Relaxed structures from a DFT study of interstitial H in amorphous In-Ga-Zn oxide (In:Ga:Zn = 10:1:1)

They can include metastable forms and reference structures, such as a clean host or a free molecule. Learned potentials proposed many of the starting structures, and made any amorphous part.

A periodic cell (Ga6HIn60O105Zn6, charge -1), relaxed in r2SCAN:
178
Lattice="13.3122 0 0 0 13.3122 0 0 0 13.3122" pbc="T T T"
In 12.11 8.869 0.278
In 2.243 2.765 0.451
Zn 7.172 5.985 0.544
O 2.986 0.723 0.594
O 9.99 8.218 0.694
In 10.061 3.679 0.781
O 9.115 5.603 0.788
Zn 4.873 10.956 0.784
O 6.432 4.106 0.897
In 8.038 8.954 0.935
O 5.861 9.29 0.912
O 1.248 11.722 0.866
In 7.679 12.647 0.973
O 11.028 1.728 1.119
O 3.662 4.18 1.051
In 2.723 6.173 1.09
O 3.428 8.151 1.057
O 6.249 0.959 1.226
In 12.444 12.25 1.226
Zn 12.947 1.997 1.338
Ga 7.331 2.529 1.296
In 2.028 9.767 1.396
O 11.843 4.722 1.519
O 12.045 10.341 1.813
O 8.226 10.8 1.781
In 10.674 6.574 1.944
O 12.454 7.519 1.851
O 3.615 11.112 2.161
O 0.293 0.374 2.279
O 1.239 2.878 2.326
O 7.173 7.373 2.25
O 8.845 2.981 2.378
In 2.294 12.873 2.426
In 5.072 8.017 2.453
In 9.622 0.835 2.748
In 5.251 4.364 2.711
O 1.437 5.873 2.726
O 4.186 6.198 2.917
O 11.156 12.711 2.995
O 6.392 2.612 3.183
In 13.14 4.249 3.225
O 1.54 9.164 3.332
O 6.1 12.014 3.34
O 3.635 0.736 3.588
In 5.71 0.722 3.57
In 0.268 7.563 3.552
O 9.689 6.247 3.721
Ga 7.896 6.588 3.738
In 11.334 10.522 3.764
In 7.937 11.017 3.833
O 11.979 2.555 3.982
O 6.872 5.085 4.079
Ga 2.736 5.427 4.085
O 9.519 9.563 4.148
In 2.372 2.432 4.221
O 3.845 3.915 4.163
O 4.687 8.94 4.233
In 4.423 10.986 4.202
In 12.655 0.449 4.256
In 8.002 3.296 4.425
O 2.374 11.696 4.413
O 12.513 5.941 4.452
O 9.261 1.622 4.748
O 1.305 4.175 4.812
O 12.453 8.96 4.808
O 12.784 11.679 4.901
O 1.187 0.941 5.018
In 1.03 10.19 5.143
O 9.146 12.216 5.098
O 2.298 6.706 5.327
O 7.569 7.248 5.415
In 10.721 5.774 5.516
O 7.071 10.111 5.454
O 6.421 0.99 5.578
H 9.645 11.604 5.726
O 9.462 4.126 5.837
In 11.029 2.549 5.879
In 3.968 7.977 5.931
In 2.794 13.194 5.858
In 8.725 8.866 6
O 3.331 1.87 6.228
In 0.585 5.565 6.232
O 4.56 11.792 6.175
In 8.345 0.423 6.266
O 11.832 0.636 6.304
In 6.651 5.659 6.374
O 6.936 3.549 6.478
O 2.521 9.379 6.492
O 12.003 4.411 6.712
O 4.746 6.227 6.694
In 5.274 2.307 6.824
O 10.217 7.421 6.752
O 10.522 10.779 6.789
In 11.889 8.833 6.919
In 12.315 12.004 6.996
O 0.099 7.393 7.098
O 0.185 10.25 7.213
In 6.483 10.629 7.342
O 9.625 1.654 7.577
Zn 2.302 2.841 7.603
O 4.973 9.131 7.607
O 2.175 12.445 7.731
In 3.532 10.846 7.792
O 7.608 12.461 7.781
In 8.614 3.494 7.875
O 1.384 4.518 7.853
Zn 3.402 5.352 7.866
O 8.118 9.351 7.993
O 4.188 3.65 8.105
O 7.939 5.57 8.106
In 1.388 8.556 8.217
O 5.457 1.375 8.698
In 9.786 6.434 8.704
In 12.497 4.479 8.837
O 2.798 6.876 8.843
In 9.678 10.553 8.766
O 11.421 9.443 8.926
O 5.318 11.615 9.031
O 12.605 12.796 8.985
Ga 6.374 13.176 8.981
In 11.091 1.066 9.099
O 10.243 4.253 9.082
O 11.781 6.436 9.166
O 2.283 1.875 9.289
O 12.646 2.445 9.365
O 2.868 9.703 9.409
In 1.375 13.224 9.449
In 4.447 8.126 9.467
O 6.282 7.163 9.738
O 7.777 3.211 9.82
O 10.221 12.371 9.93
In 4.241 2.597 10.034
In 6.864 5.191 10.02
O 0.682 8.097 10.229
O 9.505 7.733 10.326
O 8.311 10.552 10.439
In 11.869 8.099 10.459
In 7.565 8.625 10.486
O 7.235 0.075 10.597
O 4.972 4.622 10.584
O 0.394 4.746 10.632
O 9.985 1.813 10.758
Ga 9.646 3.73 10.797
In 1.809 6.327 10.776
In 0.939 2.668 10.875
O 1.017 11.389 10.854
In 12.188 11.623 10.896
O 5.583 9.376 11.01
Ga 8.634 12.248 10.974
In 4.921 11.332 11.12
Zn 7.468 1.942 11.287
O 8.534 5.205 11.305
O 3.827 13.114 11.258
O 0.912 0.646 11.352
O 3.306 7.742 11.359
In 1.873 9.488 11.387
O 11.686 9.8 11.737
O 5.582 2.277 11.838
O 2.951 3.115 11.774
O 10.895 4.056 12.181
In 9.583 6.76 12.285
O 11.736 6.905 12.301
In 2.055 12.564 12.414
O 7.646 7.805 12.525
O 3.402 10.62 12.524
In 10.355 0.952 12.608
In 4.873 4.248 12.612
In 4.893 8.183 12.648
O 11.897 12.827 12.62
In 12.772 5.018 12.713
O 9.02 12.652 12.693
O 1.46 5.811 12.823
In 4.889 0.656 12.913
O 8.473 2.292 13.046
O 0.267 2.974 13.008
O 5.954 12.068 12.965
O 0.879 9.013 13.169
O 5.297 6.266 13.287

A periodic cell (Ga6HIn60O105Zn6, charge -1), relaxed in HSE06:
178
Lattice="13.3122 0 0 0 13.3122 0 0 0 13.3122" pbc="T T T"
In 12.093 8.888 0.273
In 2.248 2.769 0.439
Zn 7.178 5.971 0.532
O 2.986 0.737 0.585
O 9.984 8.217 0.706
In 10.061 3.672 0.783
O 9.123 5.596 0.782
Zn 4.877 10.925 0.788
O 6.416 4.092 0.903
O 5.838 9.244 0.915
O 1.259 11.734 0.871
O 3.645 4.204 1.022
In 8.029 8.933 0.958
In 7.691 12.641 0.975
O 11.023 1.729 1.107
In 2.68 6.163 1.097
O 3.406 8.122 1.069
O 6.257 0.946 1.218
In 12.457 12.26 1.242
Zn 12.946 2.008 1.33
Ga 7.33 2.517 1.289
In 2.029 9.769 1.395
O 11.844 4.719 1.523
O 12.432 7.526 1.829
O 12.014 10.363 1.805
O 8.147 10.778 1.799
In 10.669 6.564 1.924
O 3.611 11.106 2.164
O 0.305 0.38 2.279
O 1.236 2.899 2.312
O 7.164 7.357 2.261
O 8.839 2.969 2.369
In 2.304 12.876 2.421
In 5.058 8 2.461
In 9.61 0.82 2.742
In 5.251 4.353 2.708
O 1.436 5.913 2.755
O 4.195 6.181 2.909
O 11.169 12.733 3.007
O 6.389 2.602 3.177
In 13.142 4.255 3.23
O 1.504 9.172 3.323
O 6.08 12.03 3.391
In 0.22 7.588 3.525
O 3.629 0.75 3.562
In 5.696 0.73 3.585
O 9.701 6.255 3.707
Ga 7.903 6.556 3.73
In 11.342 10.546 3.767
In 7.92 11.031 3.849
O 12 2.565 3.991
O 3.83 3.905 4.128
O 6.881 5.06 4.082
Ga 2.742 5.428 4.089
In 2.367 2.432 4.214
O 4.655 8.936 4.226
O 9.529 9.614 4.171
In 4.412 10.982 4.211
In 12.67 0.46 4.257
In 7.992 3.273 4.427
O 2.378 11.702 4.418
O 12.517 5.952 4.451
O 9.259 1.617 4.742
O 1.304 4.18 4.799
O 12.45 8.977 4.8
O 12.794 11.685 4.898
O 1.202 0.941 5.012
In 1.034 10.195 5.145
O 9.109 12.218 5.131
O 2.379 6.641 5.407
O 7.597 7.221 5.405
O 7.049 10.088 5.438
In 10.721 5.766 5.504
O 6.427 1.037 5.576
H 9.63 11.621 5.744
O 9.467 4.116 5.822
In 11.031 2.546 5.865
In 2.789 13.193 5.87
In 3.992 7.987 5.95
In 8.718 8.857 5.976
O 3.346 1.862 6.223
In 0.586 5.567 6.221
O 4.538 11.788 6.178
In 8.333 0.443 6.273
O 11.853 0.649 6.289
In 6.684 5.657 6.392
O 6.944 3.557 6.51
O 2.527 9.375 6.493
O 11.997 4.416 6.701
O 4.811 6.273 6.74
O 10.229 7.415 6.73
In 5.275 2.316 6.846
O 10.546 10.819 6.812
In 11.9 8.834 6.901
In 12.316 12.015 6.988
O 0.115 7.403 7.077
O 0.184 10.256 7.2
In 6.491 10.633 7.329
O 9.636 1.656 7.579
Zn 2.307 2.84 7.607
O 4.977 9.152 7.624
O 2.192 12.453 7.749
O 1.37 4.518 7.831
Zn 3.399 5.375 7.819
In 3.534 10.845 7.801
O 7.547 12.487 7.753
In 8.639 3.501 7.883
O 8.142 9.387 7.936
O 4.169 3.658 8.099
O 7.968 5.574 8.116
In 1.399 8.547 8.208
O 5.449 1.388 8.717
In 9.811 6.446 8.693
In 12.508 4.477 8.824
In 9.701 10.525 8.764
O 2.805 6.875 8.854
O 11.399 9.373 8.895
O 12.602 12.806 8.982
Ga 6.346 13.174 8.99
In 11.104 1.076 9.108
O 10.255 4.259 9.088
O 5.308 11.61 9.055
O 11.794 6.424 9.166
O 2.283 1.874 9.295
O 12.654 2.454 9.362
O 2.86 9.693 9.404
In 1.364 13.232 9.447
In 4.449 8.124 9.473
O 6.289 7.173 9.748
O 7.817 3.22 9.831
O 10.236 12.34 9.938
In 4.236 2.62 10.031
In 6.899 5.209 10.028
O 0.682 8.105 10.221
O 9.489 7.716 10.317
O 8.309 10.534 10.409
In 11.876 8.088 10.453
In 7.559 8.618 10.53
O 7.256 0.072 10.576
O 5.033 4.592 10.585
O 0.404 4.746 10.625
O 10.03 1.808 10.771
Ga 9.654 3.727 10.799
In 1.79 6.34 10.775
In 0.945 2.671 10.87
O 1.007 11.396 10.866
In 12.189 11.64 10.924
O 5.572 9.36 11.037
Ga 8.636 12.228 10.958
In 4.908 11.309 11.137
O 0.923 0.648 11.345
Zn 7.446 1.941 11.279
O 8.543 5.203 11.32
O 3.825 13.08 11.292
O 3.286 7.742 11.356
In 1.858 9.492 11.384
O 11.697 9.795 11.716
O 5.561 2.257 11.848
O 2.95 3.136 11.761
O 10.894 4.06 12.193
In 9.588 6.761 12.281
O 11.723 6.906 12.29
In 2.051 12.566 12.415
O 7.683 7.817 12.537
O 3.391 10.592 12.527
In 10.332 0.937 12.618
In 4.877 4.245 12.606
O 11.885 12.821 12.645
In 12.764 5.013 12.697
In 4.849 8.167 12.658
O 9.005 12.637 12.68
O 1.426 5.838 12.823
In 4.891 0.639 12.922
O 8.472 2.289 13.038
O 0.284 2.982 12.997
O 5.945 12.056 12.975
O 5.328 6.258 13.234
O 0.863 9.051 13.173

A periodic cell (Ga6In60O105Zn6), relaxed in r2SCAN:
177
Lattice="13.3122 0 0 0 13.3122 0 0 0 13.3122" pbc="T T T"
O 5.281 6.256 0.025
In 12.074 8.814 0.293
In 2.235 2.776 0.456
O 2.913 0.706 0.593
Zn 7.165 5.961 0.563
O 9.988 8.155 0.733
In 10.018 3.623 0.796
O 9.111 5.544 0.815
Zn 4.807 10.895 0.837
In 7.507 12.589 0.784
O 6.447 4.087 0.94
O 5.819 9.239 0.932
O 1.192 11.671 0.889
In 8.023 8.891 0.959
O 6.185 0.95 1.14
O 11.033 1.665 1.127
O 3.658 4.168 1.103
O 3.38 8.092 1.136
In 2.668 6.129 1.182
Zn 12.971 1.916 1.312
In 12.396 12.174 1.26
Ga 7.311 2.481 1.379
In 1.941 9.693 1.432
O 11.822 4.623 1.577
O 8.198 10.793 1.564
O 12.467 7.391 1.795
O 12.077 10.26 1.877
In 10.658 6.493 1.958
O 3.488 11.027 2.168
O 0.237 0.308 2.307
O 1.222 2.829 2.345
O 7.165 7.323 2.259
In 2.272 12.85 2.429
O 8.863 2.923 2.482
In 5.07 7.981 2.484
O 8.171 0.002 2.721
In 5.278 4.369 2.753
O 1.467 5.878 2.897
In 9.974 1.124 2.976
O 4.202 6.178 3.037
O 11.088 12.636 3.093
O 6.371 2.582 3.172
O 5.942 11.836 3.212
In 13.112 4.146 3.266
O 1.539 9.033 3.405
In 5.821 0.597 3.483
O 3.687 0.644 3.585
In 0.14 7.519 3.556
In 8.011 11.333 3.561
O 9.707 6.327 3.77
Ga 7.909 6.635 3.784
In 11.345 10.491 3.822
O 11.784 2.363 3.967
O 9.396 9.753 4.017
In 2.434 2.362 4.208
O 3.884 3.848 4.204
O 6.931 5.1 4.196
Ga 2.775 5.356 4.198
In 4.329 10.936 4.181
In 12.697 0.333 4.324
O 4.895 8.944 4.304
O 12.485 5.838 4.472
O 2.35 11.635 4.482
In 7.876 3.14 4.575
O 1.28 4.061 4.835
O 12.367 8.882 4.818
O 12.828 11.585 4.939
O 1.226 0.883 4.976
O 9.223 1.438 4.955
In 1.047 10.08 5.195
O 7.587 7.494 5.384
O 6.416 1.072 5.525
In 10.679 5.691 5.541
O 7.802 11.466 5.617
O 9.416 4.034 5.83
O 2.632 6.32 5.756
In 8.93 9.075 5.928
In 2.818 13.155 5.879
In 10.978 2.42 5.998
In 4.161 7.977 5.999
O 4.638 11.721 6.174
In 8.208 0.181 6.277
O 11.851 0.51 6.328
O 3.297 1.83 6.26
In 0.538 5.427 6.258
In 6.828 5.749 6.387
O 2.598 9.277 6.487
O 6.904 3.574 6.563
O 11.932 4.305 6.708
O 10.21 7.397 6.737
O 10.578 10.585 6.736
In 5.227 2.347 6.824
O 5.04 6.415 6.988
O 0.195 7.345 6.959
In 11.928 8.718 6.991
In 12.322 11.876 7.036
O 0.236 10.137 7.237
In 6.503 10.834 7.269
O 9.651 1.593 7.639
Zn 2.246 2.829 7.632
Zn 3.409 5.429 7.571
O 5.092 9.231 7.607
O 2.19 12.385 7.736
O 8.088 9.496 7.778
In 3.556 10.795 7.812
In 8.614 3.416 7.921
O 1.201 4.412 7.93
O 4.075 3.708 8.044
O 7.574 12.588 8.02
O 8.012 5.526 8.126
In 1.463 8.422 8.208
O 5.401 1.461 8.733
In 9.808 6.415 8.714
In 9.674 10.5 8.749
O 2.828 6.79 8.835
In 12.474 4.416 8.864
O 11.443 9.443 8.975
O 12.607 12.709 9.001
In 11.076 0.987 9.145
O 10.253 4.233 9.128
O 11.823 6.447 9.071
O 5.246 11.672 9.072
Ga 6.255 13.255 9.133
O 2.265 1.844 9.316
O 12.605 2.378 9.411
In 4.503 8.034 9.437
O 2.92 9.614 9.417
In 1.4 13.167 9.467
O 6.36 7.152 9.738
O 7.775 3.181 9.866
O 10.197 12.325 9.925
In 4.188 2.707 10.013
In 6.886 5.174 10.03
O 0.691 8.003 10.213
O 9.501 7.713 10.331
O 8.282 10.522 10.395
In 11.883 8.047 10.471
O 4.982 4.651 10.612
In 7.551 8.604 10.605
O 7.156 0.078 10.733
O 0.354 4.698 10.683
O 9.952 1.765 10.797
Ga 9.648 3.687 10.823
In 1.831 6.218 10.784
In 0.901 2.605 10.886
O 1.008 11.304 10.859
In 12.182 11.546 10.894
Ga 8.589 12.236 10.933
O 5.555 9.311 11.046
In 4.791 11.236 11.108
O 0.84 0.576 11.349
O 8.534 5.157 11.346
O 3.697 13.029 11.256
Zn 7.436 1.955 11.373
O 3.288 7.649 11.351
In 1.849 9.393 11.384
O 5.527 2.286 11.841
O 2.916 3.143 11.777
O 11.666 9.739 11.76
O 10.89 3.989 12.22
In 9.588 6.709 12.301
O 11.722 6.84 12.291
In 1.966 12.498 12.437
O 3.355 10.485 12.549
In 10.355 0.89 12.616
In 4.872 4.253 12.648
O 7.666 7.731 12.568
O 11.866 12.738 12.648
In 12.763 4.965 12.74
In 4.786 8.162 12.691
O 8.986 12.627 12.672
In 4.785 0.648 12.852
O 1.451 5.736 12.884
O 5.781 12.022 12.937
O 0.254 2.911 13.024
O 8.467 2.225 13.143
O 0.841 8.944 13.178
